Relaxed crystal structures

Sc2IrO6 (P321), relaxed in HSE06:
{"group": "P321", "cell": {"a": 8.71, "c": 4.781}, "sites": [["Sc", "3e", 0.3658, 0, 0], ["Sc", "3f", 0.7008, 0, 0.5], ["Ir", "1a", 0, 0, 0], ["Ir", "2d", "1/3", "2/3", 0.501], ["O", "6g", 0.0922, 0.2105, 0.7814], ["O", "6g", 0.421, 0.5452, 0.7241], ["O", "6g", 0.2348, 0.7778, 0.277]]}

YU2O6 (Immm), relaxed in r2SCAN:
{"group": "Immm", "cell": {"a": 3.823, "b": 5.377, "c": 11.338}, "sites": [["Y", "2a", 0, 0, 0], ["U", "4i", 0, 0, 0.3362], ["O", "4h", 0, 0.243, 0.5], ["O", "8l", 0, 0.2542, 0.1694]]}

Ac2PuO6 (Pnnm), relaxed in r2SCAN:
{"group": "Pnnm", "cell": {"a": 6.066, "b": 6.174, "c": 9.627}, "sites": [["Ac", "4e", 0, 0, 0.2803], ["Pu", "2c", 0, 0.5, 0], ["O", "4g", 0.2801, 0.3395, 0], ["O", "8h", 0.151, 0.6907, 0.1561]]}

Ac2PuO6 (P-3m1), relaxed in r2SCAN:
{"group": "P-3m1", "cell": {"a": 4.069, "c": 9.714}, "sites": [["Pu", "1a", 0, 0, 0], ["Ac", "2d", "1/3", "2/3", 0.331], ["O", "2c", 0, 0, 0.1976], ["O", "2d", "1/3", "2/3", 0.0463], ["O", "2d", "1/3", "2/3", 0.5953]]}
